Relaxed structures: I4/mcm W5Si3(101) on P3221 SiO2(10-10)

1 cell of W5Si3(101) on 2 of SiO2(10-10), with [1-1-1] along [1-21-3]; the film is strained by +1.6% and −0.2% in the plane and −0.4% along its normal. The learned potential PET-MAD placed the film on the substrate, for up to three pairs of terminations. DFT then relaxed up to 6 Å on each side of the interface, with the rest of the substrate held and the rest of the film rigid, and the same atoms of each slab alone.

The interface (60 O, 48 Si and 30 W atoms), relaxed in r2SCAN+rVV10:
138
Lattice="4.874 5.3827 0 -4.874 5.3827 0 0 0 48" pbc="T T F"
O -0.401 4.505 6.941
O -0.401 9.888 6.941
Si -0.031 3.753 8.192
Si -0.031 9.136 8.192
O -0.739 2.419 8.734
O -0.739 7.802 8.734
O -3.799 4.196 9.288
O 1.075 4.196 9.288
O -2.746 6.56 9.878
O 2.128 6.56 9.878
Si -1.279 1.794 10.124
Si -1.279 7.177 10.124
Si -3.714 5.38 10.4
Si 1.16 5.38 10.4
O -0.319 0.599 10.63
O -0.319 5.982 10.63
O -1.312 2.972 11.226
O -1.312 8.355 11.226
O -3.178 4.76 11.783
O 1.696 4.76 11.783
Si -2.255 3.579 12.387
Si 2.619 3.579 12.387
O 1.676 2.396 12.951
O 1.676 7.778 12.951
O -1.33 4.193 13.551
O 3.544 4.193 13.551
O -0.345 1.19 14.12
O -0.345 6.573 14.12
Si 1.132 1.794 14.346
Si 1.132 7.177 14.346
Si -1.305 5.383 14.646
Si 3.569 5.383 14.646
O -2.782 5.987 14.872
O 2.092 5.987 14.872
O 1.107 2.984 15.44
O 1.107 8.367 15.44
O -0.762 4.779 16.038
O 4.112 4.779 16.038
Si 0.173 3.588 16.606
Si 0.173 8.971 16.606
O -0.762 2.398 17.174
O -0.762 7.781 17.174
O -3.767 4.193 17.773
O 1.107 4.193 17.773
O -2.782 6.573 18.341
O 2.092 6.573 18.341
Si -1.305 1.794 18.567
Si -1.305 7.177 18.567
Si -3.742 5.383 18.867
Si 1.132 5.383 18.867
O -0.345 0.604 19.093
O -0.345 5.987 19.093
O -1.33 2.984 19.661
O -1.33 8.367 19.661
O -3.199 4.779 20.259
O 1.675 4.779 20.259
Si -2.264 3.588 20.827
Si 2.61 3.588 20.827
O 1.675 2.398 21.396
O 1.675 7.781 21.396
O -1.33 4.193 21.993
O 3.544 4.193 21.993
O -0.345 1.19 22.562
O -0.345 6.573 22.562
Si 1.132 1.794 22.788
Si 1.132 7.177 22.788
Si -1.298 5.377 23.095
Si 3.562 5.396 23.068
O -2.773 5.991 23.302
O 2.073 5.964 23.285
O 1.157 8.415 23.837
O 1.007 2.89 23.993
O -0.78 4.736 24.495
O 4.143 4.829 24.461
Si -0.133 3.358 25.048
Si 0.163 8.972 24.982
O -1.286 2.203 25.188
O -0.828 7.702 25.235
O 2.069 5.558 26.3
O 0.988 9.497 26.269
Si 3.134 6.727 26.477
O 0.437 3.55 26.589
O -2.774 6.43 26.607
Si -1.305 7.066 26.638
O -0.341 0.823 27.19
O -0.32 5.938 27.159
Si 0.959 4.958 27.404
Si -3.755 5.337 27.376
O -1.19 8.39 27.598
O 2.7 7.751 27.681
W -0.349 2.327 28.756
W -0.818 8.875 29.355
Si -1.293 4.442 29.737
W 2.058 7.832 29.744
Si 1.934 2.286 29.867
W 1.225 4.714 29.915
W -3.732 5.234 29.963
Si 3.53 5.78 30.231
W -0.734 6.617 30.73
W -0.248 2.467 31.441
Si 0.373 8.662 31.712
W 1.938 6.666 32.021
W 2.687 3.674 32.074
Si -2.928 6.616 32.084
W -2.167 4.165 32.271
Si 0.322 4.683 32.473
W 4.616 5.428 32.828
W -0.725 6.732 33.583
Si -1.298 2.121 33.934
W 1.19 2.597 34.186
Si -2.919 5.533 34.29
W 1.954 5.531 34.291
W 1.21 8.444 34.402
Si -1.283 8.924 34.646
W -0.744 4.333 35.056
W 4.653 5.611 35.707
Si 0.319 6.403 36.115
W -2.181 6.881 36.388
Si -2.919 4.403 36.455
W 1.959 4.402 36.468
W 2.697 7.32 36.582
Si 0.297 2.424 36.822
W -0.239 8.614 37.245
W -0.748 4.507 37.898
Si 3.597 5.325 38.278
W -3.682 5.758 38.477
Si -2.909 3.248 38.622
W 1.895 3.27 38.66
W 1.224 6.204 38.724
Si -1.262 6.711 39.049
W -0.73 2.13 39.492
W -0.19 8.861 39.964
Si 0.239 4.272 40.525
W -2.334 4.743 40.477
W 2.668 5.107 40.691
W -2.91 7.523 40.804
Si 1.903 7.574 40.912
Si 0.25 0.329 41.1

The strained slab of I4/mcm W5Si3(101) alone (18 Si and 30 W atoms), relaxed in r2SCAN+rVV10:
48
Lattice="4.874 5.3827 0 -4.874 5.3827 0 0 0 25.6" pbc="T T F"
W -0.24 2.395 6.722
W -0.601 8.887 7.243
Si -1.418 4.512 7.268
Si -2.773 7.663 7.39
W 1.929 7.921 7.566
Si 3.407 5.816 7.681
W 1.156 4.691 7.772
W -3.799 5.366 7.963
W -0.738 6.562 8.504
W -0.293 2.439 9.196
Si 0.334 8.647 9.568
W 2.699 3.749 9.761
W 1.991 6.686 9.791
Si -2.913 6.691 9.875
W -2.2 4.196 10.053
Si 0.314 4.688 10.242
W 4.616 5.439 10.648
W -0.721 6.75 11.361
Si -1.298 2.142 11.726
W 1.184 2.642 11.958
Si -2.923 5.557 12.066
W 1.95 5.556 12.066
W 1.206 8.468 12.177
Si -1.287 8.948 12.421
W -0.748 4.357 12.832
W -0.225 0.253 13.483
Si 0.315 6.427 13.89
Si -2.923 4.428 14.231
W 1.955 4.427 14.243
W -2.185 6.905 14.164
W 2.693 7.345 14.357
Si 0.293 2.448 14.598
W -0.243 8.639 15.02
W -0.752 4.531 15.673
Si 3.593 5.35 16.053
W -3.686 5.783 16.252
Si -2.913 3.272 16.397
W 1.891 3.294 16.436
W 1.22 6.228 16.5
Si -1.266 6.735 16.824
W -0.734 2.155 17.268
W -0.194 8.885 17.739
Si 0.235 4.297 18.3
W -2.338 4.768 18.252
W 2.664 5.131 18.466
W 1.96 2.165 18.58
Si 1.899 7.599 18.688
Si 0.246 0.353 18.875

The interface (60 O, 48 Si and 30 W atoms), relaxed in r2SCAN+rVV10:
138
Lattice="4.874 5.3827 0 -4.874 5.3827 0 0 0 48" pbc="T T F"
O -0.401 4.505 6.874
O -0.401 9.888 6.874
Si -0.031 3.753 8.125
Si -0.031 9.136 8.125
O -0.739 2.419 8.667
O -0.739 7.802 8.667
O -3.799 4.196 9.221
O 1.075 4.196 9.221
O -2.746 6.56 9.811
O 2.128 6.56 9.811
Si -1.279 1.794 10.057
Si -1.279 7.177 10.057
Si -3.714 5.38 10.333
Si 1.16 5.38 10.333
O -0.319 0.599 10.563
O -0.319 5.982 10.563
O -1.312 2.972 11.159
O -1.312 8.355 11.159
O -3.178 4.76 11.716
O 1.696 4.76 11.716
Si -2.255 3.579 12.319
Si 2.619 3.579 12.319
O 1.676 2.396 12.884
O 1.676 7.778 12.884
O -1.33 4.193 13.484
O 3.544 4.193 13.484
O -0.345 1.19 14.053
O -0.345 6.573 14.053
Si 1.132 1.794 14.279
Si 1.132 7.177 14.279
Si -1.305 5.383 14.579
Si 3.569 5.383 14.579
O -2.782 5.987 14.805
O 2.092 5.987 14.805
O 1.107 2.984 15.373
O 1.107 8.367 15.373
O -0.762 4.779 15.971
O 4.112 4.779 15.971
Si 0.173 3.588 16.539
Si 0.173 8.971 16.539
O -0.762 2.398 17.107
O -0.762 7.781 17.107
O -3.767 4.193 17.705
O 1.107 4.193 17.705
O -2.782 6.573 18.274
O 2.092 6.573 18.274
Si -1.305 1.794 18.5
Si -1.305 7.177 18.5
Si -3.742 5.383 18.8
Si 1.132 5.383 18.8
O -0.345 0.604 19.026
O -0.345 5.987 19.026
O -1.33 2.984 19.594
O -1.33 8.367 19.594
O -3.199 4.779 20.192
O 1.675 4.779 20.192
Si -2.264 3.588 20.76
Si 2.61 3.588 20.76
O 1.675 2.398 21.328
O 1.675 7.781 21.328
O -1.33 4.193 21.926
O 3.544 4.193 21.926
O -0.345 1.19 22.495
O -0.345 6.573 22.495
Si 1.132 1.794 22.721
Si 1.132 7.177 22.721
Si -1.307 5.392 23.009
Si 3.575 5.377 23.026
O -2.794 5.969 23.227
O 2.103 5.996 23.239
O 1.193 3.045 23.759
O 0.98 8.272 23.912
O 4.083 4.748 24.43
O -0.708 4.822 24.394
Si 0.217 3.607 24.916
Si -0.113 8.771 25.003
O -0.754 2.31 25.164
O -1.283 7.668 25.304
O 1.037 4.144 26.21
O -2.781 5.664 26.278
O 0.575 9.018 26.444
Si -1.285 1.682 26.54
O 2.099 6.484 26.532
Si -1.674 6.779 26.594
O -0.333 0.569 27.162
O -0.368 6.117 27.233
Si -3.889 4.977 27.295
Si 1.1 5.412 27.29
O -1.185 3.039 27.475
O -2.38 7.644 27.814
W -0.847 3.495 29.221
W 1.782 2.575 29.51
Si 3.725 4.326 29.674
Si 1.898 7.639 29.683
W -3.558 4.734 29.872
W 1.331 5.183 29.966
Si -1.185 5.732 30.261
W -0.651 1.268 30.633
W -0.121 7.849 31.242
Si 0.422 3.29 31.692
W -2.83 6.715 31.859
W -2.074 3.694 31.985
Si 2.034 6.657 31.986
W 2.803 4.173 32.191
Si 0.408 10.092 32.368
W -0.167 5.453 32.77
W -0.663 1.365 33.488
Si -1.208 7.55 33.794
W 1.247 8.015 34.099
W -2.839 5.591 34.154
Si 2.022 5.559 34.187
W 1.276 3.066 34.302
Si -1.207 3.575 34.543
W -0.668 9.749 34.954
W -0.145 5.645 35.605
Si 0.395 1.054 36.012
Si 2.034 4.433 36.347
W 2.771 6.916 36.259
W -2.855 4.431 36.381
W -2.098 7.343 36.483
Si 0.39 7.817 36.763
W -0.159 3.255 37.13
W -0.662 9.9 37.759
Si -1.197 5.345 38.164
W 1.296 5.81 38.371
Si 2.04 3.293 38.508
W -2.857 3.327 38.617
W -3.58 6.245 38.667
Si -1.181 1.37 38.761
W -0.658 7.524 39.374
W -0.08 3.46 39.928
W 2.808 4.743 40.358
W -2.15 5.218 40.615
Si 0.434 9.469 40.606
W 2.291 7.488 40.796
Si 0.421 5.749 40.919
Si -2.764 7.696 40.93
W -0.16 1.129 41.127

The strained slab of I4/mcm W5Si3(101) alone (18 Si and 30 W atoms), relaxed in r2SCAN+rVV10:
48
Lattice="4.874 5.3827 0 -4.874 5.3827 0 0 0 25.6" pbc="T T F"
W -0.714 3.626 7.017
Si 3.691 4.3 7.128
Si -1.204 6.102 7.112
Si 1.976 7.751 7.096
W 1.823 2.557 7.221
W -3.418 4.877 7.444
W 1.287 5.343 7.658
W -0.716 1.224 8.094
W -0.137 7.837 8.738
Si 0.424 3.278 9.255
W -2.081 3.76 9.438
W -2.752 6.688 9.37
Si 2.035 6.737 9.542
W 2.788 4.224 9.689
Si 0.401 10.094 9.846
W -0.195 5.478 10.308
W -0.64 1.389 10.969
Si -1.209 7.582 11.304
W 1.234 8.045 11.619
W -2.845 5.592 11.668
Si 2.021 5.585 11.699
W 1.292 3.077 11.817
Si -1.205 3.593 12.059
W -0.667 9.767 12.469
W -0.143 5.663 13.12
Si 0.397 1.071 13.528
W 2.773 6.934 13.775
W -2.854 4.449 13.897
Si 2.036 4.45 13.862
W -2.097 7.361 13.999
Si 0.392 7.834 14.279
W -0.157 3.273 14.646
W -0.66 9.917 15.275
Si -1.195 5.362 15.679
W 1.297 5.827 15.887
Si 2.041 3.31 16.023
W -2.855 3.344 16.133
W -3.579 6.262 16.183
Si -1.18 1.388 16.276
W -0.656 7.542 16.89
W -0.079 3.478 17.444
W 2.809 4.761 17.874
W -2.149 5.235 18.131
Si 0.435 9.486 18.121
W 2.292 7.505 18.311
Si 0.422 5.766 18.434
Si -2.762 7.713 18.446
W -0.158 1.147 18.642

The interface (60 O, 48 Si and 30 W atoms), relaxed in r2SCAN+rVV10:
138
Lattice="4.874 5.3827 0 -4.874 5.3827 0 0 0 48" pbc="T T F"
O -0.401 4.505 6.734
O -0.401 9.888 6.734
Si -0.031 3.753 7.985
Si -0.031 9.136 7.985
O -0.739 2.419 8.527
O -0.739 7.802 8.527
O -3.799 4.196 9.081
O 1.075 4.196 9.081
O -2.746 6.56 9.671
O 2.128 6.56 9.671
Si -1.279 1.794 9.917
Si -1.279 7.177 9.917
Si -3.714 5.38 10.193
Si 1.16 5.38 10.193
O -0.319 0.599 10.423
O -0.319 5.982 10.423
O -1.312 2.972 11.019
O -1.312 8.355 11.019
O -3.178 4.76 11.576
O 1.696 4.76 11.576
Si -2.255 3.579 12.179
Si 2.619 3.579 12.179
O 1.676 2.396 12.744
O 1.676 7.778 12.744
O -1.33 4.193 13.344
O 3.544 4.193 13.344
O -0.345 1.19 13.912
O -0.345 6.573 13.912
Si 1.132 1.794 14.138
Si 1.132 7.177 14.138
Si -1.305 5.383 14.438
Si 3.569 5.383 14.438
O -2.782 5.987 14.664
O 2.092 5.987 14.664
O 1.107 2.984 15.233
O 1.107 8.367 15.233
O -0.762 4.779 15.831
O 4.112 4.779 15.831
Si 0.173 3.588 16.399
Si 0.173 8.971 16.399
O -0.762 2.398 16.967
O -0.762 7.781 16.967
O -3.767 4.193 17.565
O 1.107 4.193 17.565
O -2.782 6.573 18.134
O 2.092 6.573 18.134
Si -1.305 1.794 18.359
Si -1.305 7.177 18.359
Si -3.742 5.383 18.66
Si 1.132 5.383 18.66
O -0.345 0.604 18.885
O -0.345 5.987 18.885
O -1.33 2.984 19.454
O -1.33 8.367 19.454
O -3.199 4.779 20.052
O 1.675 4.779 20.052
Si -2.264 3.588 20.62
Si 2.61 3.588 20.62
O 1.675 2.398 21.188
O 1.675 7.781 21.188
O -1.33 4.193 21.786
O 3.544 4.193 21.786
O -0.345 1.19 22.355
O -0.345 6.573 22.355
Si 1.132 1.794 22.58
Si 1.132 7.177 22.58
Si -1.307 5.374 22.886
Si 3.565 5.394 22.872
O -2.781 5.988 23.099
O 2.084 5.981 23.108
O 1.142 8.396 23.633
O 1.073 2.961 23.72
O -0.831 4.705 24.28
O 4.145 4.822 24.266
Si 0.18 8.978 24.777
Si 0.026 3.453 24.86
O -0.898 2.142 25.209
O -0.834 7.789 25.197
O 1.115 9.461 25.997
O 0.743 4.012 26.202
O -2.874 6.584 26.299
O 2.064 6.143 26.581
Si 3.472 6.911 26.626
Si -1.475 7.336 26.595
Si -3.624 5.323 27.03
O -0.323 0.459 27.301
Si 0.885 5.228 27.291
O -0.443 6.258 27.287
O -1.402 2.806 27.587
O -1.548 8.574 27.63
Si -2.759 4.994 29.151
W -0.891 3.316 29.346
Si -1.228 8.449 29.303
W -0.299 5.828 29.543
W 4.585 5.513 29.611
Si 2.189 6.333 29.849
W -3.159 7.2 30.419
W 1.117 8.561 30.764
Si 0.657 3.95 31.262
W -1.046 2.027 31.549
W 3.119 4.393 31.54
Si -0.968 7.35 31.597
W -1.716 4.883 31.805
Si -4.231 5.323 32.047
W 1.181 6.129 32.327
W 1.666 2.036 33.149
Si 2.213 8.237 33.424
W -0.235 8.692 33.686
Si -0.997 6.242 33.812
W 3.837 6.26 33.783
W -0.251 3.773 33.921
Si 2.24 4.255 34.172
W -3.187 5.043 34.577
W 1.164 6.321 35.228
Si 0.624 1.73 35.636
W -1.752 7.592 35.882
Si -1.01 5.12 35.994
W 3.861 5.121 35.995
W -1.752 2.652 36.106
Si 0.615 8.52 36.325
W 1.176 3.928 36.738
W -3.198 5.205 37.375
Si 2.212 6.005 37.795
W -0.28 6.486 38.009
Si -1.011 3.992 38.155
W -0.998 9.369 38.226
W -0.307 1.539 38.314
Si -2.663 7.401 38.452
W 1.641 8.229 38.888
W 1.18 4.126 39.527
W -1.879 5.36 40.055
Si -4.42 4.918 40.17
W 3.025 6.025 40.312
W -1.045 8.162 40.443
Si -0.894 3.014 40.59
W 1.328 1.822 40.83
Si 0.477 6.175 40.83
W 1.619 8.341 41.335

The strained slab of I4/mcm W5Si3(101) alone (18 Si and 30 W atoms), relaxed in r2SCAN+rVV10:
48
Lattice="4.874 5.3827 0 -4.874 5.3827 0 0 0 25.6" pbc="T T F"
Si -2.705 4.813 6.715
W -0.849 3.122 6.945
Si -1.037 8.426 6.879
W 4.615 5.469 7.138
Si 2.17 6.261 7.225
W -0.399 5.828 7.332
W -3.093 7.095 7.834
W 1.203 8.408 8.407
Si 0.709 3.831 8.695
W -1.035 1.898 9.075
W 3.153 4.346 9.107
Si -0.971 7.324 9.185
W -1.708 4.783 9.331
Si -4.19 5.255 9.55
W 1.203 6.002 9.865
W 1.72 1.936 10.638
Si 2.261 8.115 10.995
W 3.909 6.162 11.331
W -0.173 8.608 11.25
W -0.209 3.661 11.433
Si -0.946 6.144 11.355
Si 2.287 4.152 11.704
W -3.128 4.95 12.116
W 1.223 6.229 12.767
Si 0.682 1.638 13.175
W -1.694 7.5 13.422
Si -0.951 5.029 13.533
W 3.919 5.029 13.535
W -1.694 2.56 13.646
Si 0.673 8.428 13.864
W 1.235 3.836 14.278
W -3.14 5.113 14.914
Si 2.271 5.913 15.334
W -0.221 6.393 15.548
Si -0.952 3.9 15.694
W -0.939 9.277 15.765
W -0.248 1.447 15.853
Si -2.604 7.309 15.991
W 1.699 8.137 16.427
W 1.239 4.034 17.067
W -1.82 5.268 17.594
Si -4.362 4.826 17.71
W 3.084 5.933 17.851
W -0.987 8.07 17.983
Si -0.835 2.922 18.129
W 1.386 1.73 18.369
Si 0.536 6.083 18.369
W 1.678 8.249 18.874
